Relaxed point defects in Ag2GeS3 (Cmc21)

Each is one defect in a periodic cell, named by the atoms that it adds and removes. Nearby atoms may have rearranged, and its site needn't be the most stable one. Unless it was free, the lattice is the bulk crystal's, which may come from another functional.

P in place of one S atom (Ag16Ge8PS23, charge -1), relaxed in r2SCAN:
48
Lattice="0 7.0367 -6.4485 0 7.0367 6.4485 11.8284 0 0" pbc="T T T"
S 5.916 8.058 -4.275
S 4.063 4.906 -3.954
S 1.835 8.405 -4.003
S 10 8.411 -4.007
S 7.776 4.902 -3.945
Ge 5.919 5.92 -3.411
Ge 0.004 9.426 -3.294
Ag 1.813 6.025 -3.224
Ag 10.021 6.033 -3.218
Ag 4.008 9.491 -3.218
Ag 7.825 9.489 -3.214
S 0.009 2.547 -1.089
S 5.924 6.032 -1.062
P 0.008 9.427 -0.989
S 4.068 2.148 -0.711
S 7.771 2.142 -0.723
S 1.861 5.683 -0.713
S 9.971 5.677 -0.704
S 4.056 9.174 -0.699
S 7.784 9.171 -0.699
S 1.832 12.731 -0.715
S 10.01 12.732 -0.706
Ge 5.92 1.126 -0.176
Ge 0.005 4.659 -0.172
Ge 5.92 8.172 -0.18
Ge 0.009 11.578 -0.23
Ag 1.795 1.059 -0.039
Ag 10.041 1.06 -0.04
Ag 4.072 4.566 -0.003
Ag 7.757 4.556 0.004
Ag 1.801 8.142 0
Ag 10.043 8.13 -0.014
Ag 4.025 11.604 -0.035
Ag 7.817 11.602 -0.029
S 0 4.506 2.143
S 5.91 8.045 2.175
S 0.001 11.559 2.156
S 4.071 4.881 2.514
S 7.766 4.878 2.52
S 1.859 8.38 2.542
S 9.982 8.382 2.531
Ge 0.005 9.446 3.023
Ge 5.918 5.912 3.053
Ag 1.811 5.951 3.231
Ag 10.024 5.956 3.239
Ag 4.058 9.536 3.222
Ag 7.778 9.527 3.211
S 5.925 6.023 5.404

P in place of one S atom (Ag16Ge8PS23, charge +1), loosely relaxed in r2SCAN:
48
Lattice="0 7.0367 -6.4485 0 7.0367 6.4485 11.8284 0 0" pbc="T T T"
S 5.894 8.085 -4.308
S 11.824 4.566 -4.17
S 7.724 4.894 -3.993
S 4.021 4.982 -3.992
S 1.846 8.442 -4.014
S 9.972 8.475 -3.798
Ge 5.9 5.955 -3.429
Ge 0.015 9.514 -3.382
Ag 9.886 6.035 -3.297
Ag 1.854 6.105 -3.208
Ag 4.059 9.52 -3.199
Ag 7.703 9.542 -3.204
S 5.945 6.003 -1.083
P 0.605 9.777 -1.081
S 4.266 2.27 -0.958
S 11.799 2.514 -0.998
S 1.649 11.698 -0.957
S 9.935 5.636 -0.795
S 7.85 2.116 -0.704
S 1.834 5.656 -0.737
S 4.075 9.068 -0.714
S 7.805 9.198 -0.704
S 9.876 12.797 -0.691
Ge 5.972 1.142 -0.191
Ge 11.789 4.669 -0.181
Ge 5.966 8.121 -0.195
Ag 7.631 11.636 -0.057
Ag 7.743 4.528 0.005
Ag 4.056 4.59 0.009
Ag 4.217 11.452 0.024
Ag 2.131 1.87 0.065
Ag 1.787 8.003 0.123
Ge 11.407 11.479 0.051
Ag 9.994 1.074 0.176
Ag 9.682 7.804 0.25
S 11.771 4.584 2.13
S 5.972 8.033 2.135
S 4.047 4.893 2.509
S 7.75 4.891 2.51
S 1.857 8.382 2.632
S 9.955 8.462 2.603
Ge 5.901 5.924 3.041
Ag 4.102 9.579 2.954
Ge 0.001 9.436 3.122
Ag 1.839 5.99 3.239
Ag 9.948 6.009 3.229
Ag 7.71 9.58 3.275
S 5.825 6.054 5.376

P in place of one S atom (Ag16Ge8PS23, atomic moments summing to 0.7 μB), relaxed in r2SCAN:
48
Lattice="0 7.0367 -6.4485 0 7.0367 6.4485 11.8284 0 0" pbc="T T T"
S 5.909 8.054 -4.28
S 4.071 4.894 -3.956
S 1.83 8.402 -3.98
S 9.98 8.423 -3.991
S 7.774 4.892 -3.943
Ge 5.921 5.919 -3.413
Ge 11.822 9.441 -3.336
Ag 1.849 6.006 -3.239
Ag 9.996 6.031 -3.237
Ag 4.019 9.499 -3.242
Ag 7.786 9.506 -3.227
S 0.016 2.522 -1.069
S 5.926 6.029 -1.061
P 0.006 9.419 -0.99
S 4.058 2.153 -0.712
S 7.775 2.159 -0.704
S 1.868 5.659 -0.732
S 9.978 5.658 -0.73
S 4.067 9.184 -0.726
S 7.775 9.196 -0.713
S 1.851 12.677 -0.712
S 10.001 12.696 -0.714
Ge 5.917 1.133 -0.174
Ge 0.01 4.646 -0.173
Ge 5.921 8.156 -0.178
Ge 0.004 11.593 -0.188
Ag 1.826 1.011 -0.025
Ag 10.018 1.026 -0.034
Ag 4.084 4.566 0.024
Ag 7.755 4.575 0.029
Ag 1.817 8.096 -0.019
Ag 10.013 8.091 -0.038
Ag 4.077 11.599 -0.021
Ag 7.785 11.62 -0.012
S 0.005 4.529 2.148
S 5.913 8.053 2.166
S 0 11.57 2.174
S 4.062 4.895 2.525
S 7.773 4.893 2.532
S 1.852 8.402 2.51
S 9.985 8.413 2.499
Ge 5.917 5.923 3.049
Ge 0.005 9.458 3.044
Ag 1.817 5.994 3.246
Ag 10.023 6.001 3.234
Ag 4.063 9.533 3.23
Ag 7.768 9.525 3.241
S 5.928 6.042 5.396
